Relaxed structures from a DFT study of interstitial Mg at the 90° Shockley partial in Si (Fd-3m)

They can include metastable forms and reference structures, such as a clean host or a free molecule. Learned potentials proposed many of the starting structures, and made any amorphous part.

The defect in the dipole's cell (MgSi576, charge -2), relaxed in r2SCAN:
577
Lattice="18.8602 -18.9094 0.0129 21.0645 18.9094 -0.0214 0 0 15.3992" pbc="T T T"
Si 19.64 -16.151 0.015
Si 21.828 -15.348 0.018
Si 15.063 -13.003 0.01
Si 21.736 -12.99 0.014
Si 17.283 -12.21 0.014
Si 23.921 -12.159 0.014
Si 10.556 -9.847 0.014
Si 17.247 -9.848 0.012
Si 23.892 -9.817 0.011
Si 19.47 -9.065 0.013
Si 19.491 -6.709 0.015
Si 26.116 -6.692 0.004
Si 8.262 -5.88 0.008
Si 15.061 -5.898 0.007
Si 21.712 -5.922 0.014
Si 28.333 -5.927 0.023
Si 21.797 -3.573 0.017
Si 28.373 -3.579 0.029
Si 15.161 -3.536 0.009
Si 3.681 -2.756 0.017
Si 17.426 -2.761 0.011
Si 24.018 -2.796 0.014
Si 24.234 -0.463 0.015
Si 17.732 -0.415 0.02
Si 1.084 0.396 0.025
Si 19.96 0.396 0.004
Si 20.268 2.741 0.014
Si 34.004 2.699 0.001
Si 7.344 2.793 0.002
Si 13.754 2.886 0.021
Si 22.51 3.545 0.014
Si 29.307 3.535 0.048
Si 36.216 3.542 -0.004
Si 15.966 3.593 0.012
Si 16.025 5.93 0.013
Si 22.627 5.901 0.008
Si 29.377 5.92 0.024
Si 18.237 6.7 0.007
Si 24.866 6.686 0.007
Si 31.63 6.672 -0.007
Si 18.254 9.047 0.006
Si 11.643 9.061 -0.008
Si 24.899 9.051 0.003
Si 13.853 9.817 0.026
Si 20.462 9.844 -0.001
Si 27.131 9.836 0.012
Si 20.425 12.2 -0.006
Si 27.107 12.211 -0.001
Si 16.026 12.92 -0.011
Si 22.633 12.994 -0.007
Si 22.538 15.353 -0.011
Si 18.109 16.127 -0.014
Si 30.597 -2.868 0.138
Si 3.351 -0.397 0.078
Si 7.634 0.429 0.071
Si 13.827 12.149 0.054
Si 13.353 0.603 0.267
Si 31.184 -0.633 0.646
Si 11.141 0.613 1.26
Si 33.378 -0.616 1.663
Si 11.72 -3.429 1.808
Si 10.586 2.866 1.762
Si 16.317 -16.15 1.935
Si 18.519 -15.349 1.94
Si 18.416 -12.993 1.937
Si 25.025 -12.957 1.924
Si 13.895 -12.252 1.933
Si 20.623 -12.202 1.937
Si 13.888 -9.862 1.928
Si 20.584 -9.848 1.935
Si 27.183 -9.816 1.909
Si 16.123 -9.066 1.939
Si 29.403 -9.095 1.928
Si 9.429 -9.036 1.942
Si 22.792 -9.048 1.937
Si 29.393 -6.773 1.934
Si 16.153 -6.693 1.944
Si 22.81 -6.701 1.937
Si 9.435 -6.636 1.929
Si 18.394 -5.914 1.942
Si 25.025 -5.921 1.931
Si 11.682 -5.825 1.87
Si 18.494 -3.554 1.949
Si 25.1 -3.574 1.932
Si 4.837 -3.531 1.946
Si 33.751 -2.91 1.921
Si 20.734 -2.758 1.943
Si 27.313 -2.797 1.946
Si 14.05 -2.707 1.913
Si 27.521 -0.44 1.869
Si 23.206 0.402 1.925
Si 37.714 0.4 1.911
Si 16.979 2.746 1.943
Si 23.602 2.738 1.934
Si 4.078 2.762 1.932
Si 32.728 3.395 1.916
Si 19.203 3.539 1.942
Si 25.889 3.504 1.935
Si 6.23 3.61 1.906
Si 12.723 3.723 1.927
Si 32.723 5.81 1.915
Si 19.31 5.893 1.934
Si 25.986 5.876 1.924
Si 12.742 6.032 1.934
Si 14.96 6.729 1.939
Si 21.53 6.695 1.932
Si 8.344 6.77 1.865
Si 28.265 9.043 1.941
Si 14.958 9.057 1.947
Si 21.563 9.055 1.927
Si 17.16 9.835 1.932
Si 23.786 9.849 1.925
Si 17.122 12.177 1.928
Si 23.759 12.212 1.922
Si 19.312 12.983 1.921
Si 25.982 13.013 1.925
Si 19.214 15.333 1.912
Si 21.398 16.141 1.913
Si 21.085 18.5 1.923
Si 31.589 -6.014 2.015
Si 7.061 -2.704 1.956
Si 14.535 -0.382 2.013
Si 20.974 -0.406 1.951
Si 4.482 0.415 1.998
Si 16.747 0.395 1.971
Si 30.381 2.654 2.009
Si 28.239 6.653 1.968
Si 31.569 -3.687 2.079
Si 6.796 -0.337 2.107
Si 29.782 0.323 2.297
Si 11.242 -0.346 3.467
Si 34.26 0.339 3.678
Si 9.475 3.684 3.697
Si 26.083 -9.068 3.843
Si 12.77 -9.033 3.845
Si 12.786 -6.637 3.825
Si 10.66 -2.65 3.755
Si 24.265 -0.408 3.834
Si 36.571 -0.42 3.779
Si 1.105 0.404 3.843
Si 26.479 0.383 3.781
Si 33.976 2.704 3.819
Si 13.698 2.776 3.833
Si 36.203 3.529 3.829
Si 9.453 6.009 3.767
Si 31.604 6.637 3.848
Si 24.875 6.689 3.848
Si 24.915 9.063 3.846
Si 20.418 12.19 3.846
Si 27.148 12.258 3.846
Si 22.624 12.986 3.844
Si 22.522 15.342 3.838
Si 18.106 16.141 3.833
Si 19.645 -16.147 3.865
Si 21.832 -15.342 3.868
Si 15.058 -13.014 3.855
Si 21.731 -12.992 3.862
Si 17.281 -12.218 3.86
Si 23.924 -12.194 3.859
Si 10.545 -9.87 3.86
Si 17.252 -9.854 3.859
Si 23.882 -9.851 3.858
Si 19.475 -9.065 3.86
Si 19.503 -6.706 3.861
Si 26.078 -6.741 3.855
Si 28.293 -6.034 3.853
Si 15.042 -5.876 3.866
Si 21.725 -5.908 3.861
Si 8.322 -5.802 3.863
Si 28.305 -3.724 3.858
Si 21.823 -3.554 3.86
Si 34.815 -3.62 3.877
Si 15.116 -3.503 3.876
Si 8.315 -3.388 3.854
Si 3.658 -2.764 3.862
Si 24.047 -2.761 3.854
Si 17.401 -2.75 3.876
Si 3.337 -0.404 3.868
Si 17.701 -0.402 3.942
Si 13.439 0.418 3.907
Si 19.948 0.394 3.908
Si 20.272 2.739 3.869
Si 26.978 2.704 3.878
Si 7.3 2.895 3.857
Si 15.915 3.543 3.864
Si 22.516 3.543 3.858
Si 29.357 5.821 3.905
Si 16.005 5.894 3.862
Si 22.635 5.904 3.854
Si 18.221 6.679 3.858
Si 11.648 6.77 3.855
Si 18.246 9.028 3.853
Si 11.637 9.091 3.861
Si 13.858 9.811 3.877
Si 20.452 9.834 3.852
Si 27.15 9.87 3.857
Si 13.837 12.135 3.906
Si 16.019 12.947 3.859
Si 30.445 -2.869 4.009
Si 29.311 3.422 3.966
Si 7.711 0.605 4.123
Si 29.874 -0.625 4.533
Si 9.914 0.607 5.126
Si 27.664 -0.608 5.527
Si 10.453 2.852 5.63
Si 11.709 -3.441 5.74
Si 33.409 -0.436 5.702
Si 37.698 0.393 5.7
Si 8.358 6.75 5.718
Si 21.104 18.508 5.74
Si 16.295 -16.158 5.781
Si 18.504 -15.359 5.788
Si 18.408 -13 5.788
Si 25.023 -12.943 5.798
Si 13.931 -12.212 5.78
Si 20.618 -12.209 5.789
Si 20.578 -9.854 5.788
Si 13.905 -9.837 5.769
Si 27.19 -9.826 5.763
Si 16.138 -9.055 5.782
Si 22.786 -9.059 5.783
Si 29.396 -9.062 5.795
Si 9.428 -9.047 5.787
Si 16.167 -6.69 5.781
Si 22.801 -6.712 5.787
Si 29.385 -6.738 5.802
Si 9.433 -6.649 5.784
Si 31.593 -6.002 5.836
Si 18.407 -5.912 5.786
Si 25.012 -5.939 5.781
Si 11.675 -5.837 5.763
Si 18.514 -3.556 5.787
Si 25.066 -3.602 5.785
Si 4.823 -3.547 5.778
Si 27.279 -2.893 5.771
Si 20.759 -2.755 5.789
Si 33.695 -2.8 5.775
Si 7.032 -2.706 5.769
Si 14.009 -2.703 5.824
Si 21.053 -0.409 5.803
Si 4.324 0.41 5.819
Si 23.286 0.403 5.788
Si 16.967 2.74 5.793
Si 23.602 2.749 5.787
Si 4.082 2.774 5.781
Si 19.195 3.535 5.789
Si 25.87 3.533 5.784
Si 32.846 3.505 5.779
Si 6.239 3.632 5.8
Si 12.669 3.578 5.759
Si 12.71 5.925 5.766
Si 19.308 5.891 5.783
Si 25.978 5.896 5.779
Si 32.775 5.878 5.77
Si 14.926 6.685 5.785
Si 21.533 6.689 5.779
Si 28.229 6.665 5.803
Si 14.941 9.024 5.795
Si 21.564 9.048 5.775
Si 28.261 9.05 5.782
Si 17.15 9.807 5.776
Si 23.786 9.838 5.772
Si 17.123 12.149 5.77
Si 23.755 12.202 5.766
Si 19.307 12.983 5.768
Si 25.974 13 5.768
Si 19.216 15.34 5.759
Si 21.404 16.145 5.762
Si 31.564 -3.676 5.884
Si 6.532 -0.372 5.882
Si 16.578 0.403 5.862
Si 30.623 2.676 5.878
Si 14.262 -0.345 5.957
Si 31.224 0.366 6.152
Si 9.819 -0.371 7.312
Si 10.412 -2.68 7.597
Si 26.756 0.34 7.556
Si 34.51 0.366 7.593
Si 9.47 3.676 7.59
Si 9.444 5.999 7.644
Si 19.642 -16.149 7.713
Si 21.83 -15.347 7.717
Si 15.065 -13 7.71
Si 21.737 -12.99 7.713
Si 17.286 -12.206 7.714
Si 23.922 -12.159 7.714
Si 10.545 -9.867 7.714
Si 17.253 -9.842 7.712
Si 23.892 -9.817 7.711
Si 12.777 -9.056 7.696
Si 19.477 -9.055 7.713
Si 26.1 -9.033 7.689
Si 12.807 -6.674 7.675
Si 19.505 -6.696 7.715
Si 26.115 -6.692 7.706
Si 8.261 -5.881 7.707
Si 15.058 -5.903 7.707
Si 21.731 -5.902 7.714
Si 28.328 -5.925 7.725
Si 28.369 -3.577 7.735
Si 34.806 -3.64 7.674
Si 8.19 -3.507 7.697
Si 15.161 -3.54 7.709
Si 21.833 -3.544 7.718
Si 3.682 -2.754 7.716
Si 17.426 -2.761 7.712
Si 24.067 -2.749 7.711
Si 17.741 -0.416 7.721
Si 24.437 -0.409 7.657
Si 36.721 -0.415 7.655
Si 1.088 0.398 7.723
Si 19.975 0.396 7.707
Si 20.274 2.741 7.712
Si 27.018 2.698 7.67
Si 34.007 2.701 7.707
Si 7.344 2.793 7.702
Si 13.752 2.885 7.722
Si 29.324 3.436 7.741
Si 22.516 3.544 7.713
Si 36.218 3.545 7.698
Si 15.963 3.595 7.713
Si 29.36 5.832 7.717
Si 16.025 5.93 7.712
Si 22.63 5.901 7.707
Si 31.604 6.643 7.695
Si 11.65 6.74 7.686
Si 18.236 6.701 7.707
Si 24.869 6.685 7.705
Si 18.255 9.047 7.704
Si 24.9 9.05 7.701
Si 11.641 9.064 7.693
Si 13.852 9.813 7.719
Si 20.462 9.845 7.699
Si 27.133 9.834 7.709
Si 13.826 12.144 7.744
Si 20.425 12.2 7.693
Si 27.107 12.209 7.697
Si 16.019 12.933 7.683
Si 22.633 12.994 7.692
Si 22.539 15.353 7.687
Si 18.103 16.129 7.68
Si 30.589 -2.856 7.847
Si 3.353 -0.396 7.777
Si 7.633 0.43 7.771
Si 13.346 0.603 7.968
Si 31.132 -0.609 8.335
Si 11.137 0.615 8.96
Si 33.332 -0.615 9.35
Si 11.719 -3.43 9.506
Si 10.583 2.867 9.463
Si 16.323 -16.149 9.633
Si 18.523 -15.346 9.638
Si 18.419 -12.99 9.636
Si 25.024 -12.957 9.625
Si 13.891 -12.258 9.634
Si 20.627 -12.198 9.636
Si 13.886 -9.866 9.628
Si 20.59 -9.842 9.635
Si 27.182 -9.816 9.611
Si 16.123 -9.067 9.639
Si 29.4 -9.091 9.63
Si 9.428 -9.04 9.64
Si 22.798 -9.039 9.638
Si 29.388 -6.769 9.638
Si 16.156 -6.693 9.642
Si 22.822 -6.688 9.638
Si 9.434 -6.638 9.628
Si 18.4 -5.911 9.641
Si 25.038 -5.901 9.633
Si 11.68 -5.827 9.568
Si 4.837 -3.531 9.645
Si 18.506 -3.55 9.645
Si 25.127 -3.548 9.639
Si 33.746 -2.905 9.616
Si 20.752 -2.752 9.64
Si 14.049 -2.708 9.61
Si 21.044 -0.404 9.627
Si 27.606 -0.414 9.605
Si 23.313 0.394 9.587
Si 37.718 0.402 9.599
Si 16.981 2.747 9.642
Si 23.627 2.741 9.627
Si 4.078 2.762 9.632
Si 32.725 3.385 9.625
Si 19.206 3.54 9.638
Si 25.91 3.503 9.618
Si 6.229 3.61 9.606
Si 12.72 3.724 9.626
Si 32.718 5.8 9.616
Si 19.312 5.894 9.632
Si 25.992 5.875 9.62
Si 12.741 6.033 9.633
Si 14.958 6.731 9.637
Si 21.534 6.694 9.632
Si 8.343 6.77 9.565
Si 28.267 9.035 9.633
Si 14.957 9.059 9.644
Si 21.564 9.054 9.626
Si 17.159 9.836 9.627
Si 23.787 9.848 9.624
Si 17.121 12.178 9.619
Si 23.76 12.211 9.621
Si 19.311 12.983 9.618
Si 25.982 13.012 9.622
Si 19.213 15.334 9.606
Si 21.398 16.141 9.609
Si 21.087 18.501 9.617
Si 31.592 -6.033 9.704
Si 27.347 -2.771 9.667
Si 7.061 -2.704 9.655
Si 14.534 -0.383 9.709
Si 4.483 0.416 9.698
Si 16.746 0.395 9.665
Si 30.378 2.651 9.726
Si 28.249 6.639 9.654
Si 31.581 -3.716 9.761
Si 6.796 -0.337 9.807
Si 29.817 0.344 9.999
Si 11.241 -0.346 11.166
Si 34.271 0.332 11.352
Si 9.473 3.685 11.398
Si 26.085 -9.059 11.544
Si 12.771 -9.032 11.544
Si 12.787 -6.636 11.523
Si 10.66 -2.65 11.453
Si 24.296 -0.405 11.549
Si 36.578 -0.419 11.468
Si 1.104 0.404 11.54
Si 26.509 0.394 11.502
Si 33.981 2.696 11.52
Si 13.698 2.776 11.53
Si 36.205 3.524 11.528
Si 9.452 6.009 11.467
Si 31.606 6.641 11.547
Si 24.881 6.688 11.545
Si 18.245 9.029 11.549
Si 24.915 9.062 11.545
Si 27.15 9.868 11.549
Si 20.417 12.19 11.544
Si 27.148 12.257 11.542
Si 22.623 12.985 11.543
Si 22.52 15.341 11.535
Si 18.111 16.141 11.528
Si 19.647 -16.147 11.564
Si 21.833 -15.341 11.568
Si 15.059 -13.018 11.553
Si 21.733 -12.99 11.562
Si 17.282 -12.219 11.558
Si 23.925 -12.19 11.559
Si 10.546 -9.868 11.56
Si 17.253 -9.854 11.558
Si 23.886 -9.846 11.559
Si 19.477 -9.063 11.559
Si 19.506 -6.705 11.56
Si 26.085 -6.729 11.558
Si 28.299 -6.015 11.56
Si 15.043 -5.876 11.564
Si 21.729 -5.904 11.561
Si 8.323 -5.802 11.561
Si 28.336 -3.7 11.576
Si 21.831 -3.552 11.561
Si 34.826 -3.631 11.558
Si 15.118 -3.502 11.571
Si 8.314 -3.388 11.552
Si 3.657 -2.765 11.56
Si 17.404 -2.75 11.569
Si 24.057 -2.754 11.56
Si 3.337 -0.404 11.567
Si 17.716 -0.404 11.625
Si 13.438 0.419 11.602
Si 19.974 0.391 11.576
Si 20.281 2.739 11.561
Si 26.98 2.712 11.579
Si 7.299 2.894 11.558
Si 15.916 3.545 11.561
Si 22.528 3.537 11.554
Si 29.36 5.838 11.605
Si 16.004 5.898 11.561
Si 22.64 5.9 11.553
Si 18.221 6.68 11.555
Si 11.647 6.77 11.554
Si 11.638 9.091 11.56
Si 13.859 9.809 11.577
Si 20.452 9.834 11.55
Si 13.839 12.131 11.603
Si 16.022 12.939 11.553
Si 30.499 -2.882 11.693
Si 29.304 3.443 11.665
Si 7.71 0.604 11.823
Si 29.939 -0.645 12.184
Si 9.914 0.607 12.826
Si 27.7 -0.544 13.268
Si 10.454 2.851 13.329
Si 11.71 -3.437 13.438
Si 33.496 -0.483 13.388
Si 37.698 0.391 13.397
Si 8.358 6.75 13.417
Si 21.104 18.508 13.438
Si 16.296 -16.16 13.479
Si 18.505 -15.359 13.488
Si 18.409 -13 13.487
Si 25.023 -12.942 13.497
Si 13.932 -12.213 13.478
Si 20.618 -12.208 13.488
Si 20.58 -9.852 13.487
Si 13.905 -9.837 13.468
Si 27.191 -9.825 13.462
Si 16.138 -9.056 13.48
Si 22.789 -9.053 13.482
Si 29.398 -9.063 13.495
Si 9.429 -9.041 13.485
Si 16.165 -6.69 13.479
Si 22.806 -6.705 13.488
Si 29.39 -6.739 13.501
Si 9.435 -6.644 13.483
Si 31.601 -6.01 13.54
Si 18.404 -5.915 13.483
Si 25.018 -5.922 13.483
Si 11.678 -5.833 13.462
Si 18.509 -3.558 13.483
Si 25.085 -3.581 13.491
Si 4.821 -3.548 13.477
Si 20.75 -2.759 13.484
Si 27.3 -2.845 13.481
Si 33.728 -2.836 13.473
Si 7.031 -2.707 13.469
Si 14.013 -2.701 13.521
Si 21.032 -0.412 13.493
Si 4.322 0.409 13.519
Si 16.587 0.401 13.55
Si 23.253 0.399 13.479
Si 16.969 2.74 13.489
Si 23.599 2.742 13.492
Si 4.081 2.773 13.481
Si 19.2 3.534 13.482
Si 25.859 3.539 13.472
Si 32.844 3.5 13.474
Si 6.238 3.632 13.501
Si 12.67 3.578 13.457
Si 12.71 5.924 13.465
Si 19.308 5.891 13.48
Si 25.98 5.902 13.482
Si 32.778 5.881 13.466
Si 14.926 6.687 13.487
Si 21.533 6.687 13.476
Si 28.228 6.686 13.497
Si 14.941 9.027 13.499
Si 21.563 9.046 13.474
Si 28.259 9.064 13.481
Si 17.151 9.806 13.475
Si 23.786 9.837 13.471
Si 17.124 12.146 13.468
Si 23.754 12.201 13.465
Si 19.308 12.982 13.467
Si 25.974 12.997 13.467
Si 19.217 15.339 13.458
Si 21.404 16.144 13.462
Si 31.588 -3.688 13.579
Si 6.531 -0.372 13.582
Si 14.269 -0.342 13.649
Si 30.603 2.687 13.574
Si 31.327 0.352 13.792
Si 9.819 -0.371 15.012
Mg 29.054 0.847 15.117
Si 10.413 -2.68 15.296
Si 26.486 0.316 15.261
Si 34.529 0.368 15.293
Si 9.471 3.675 15.289
Si 9.445 5.999 15.343
Si 12.785 -9.044 15.395
Si 26.101 -9.033 15.387
Si 12.812 -6.664 15.374
Si 34.819 -3.656 15.384
Si 8.19 -3.506 15.397
Si 36.734 -0.417 15.359
Si 26.978 2.722 15.377
Si 11.652 6.737 15.385
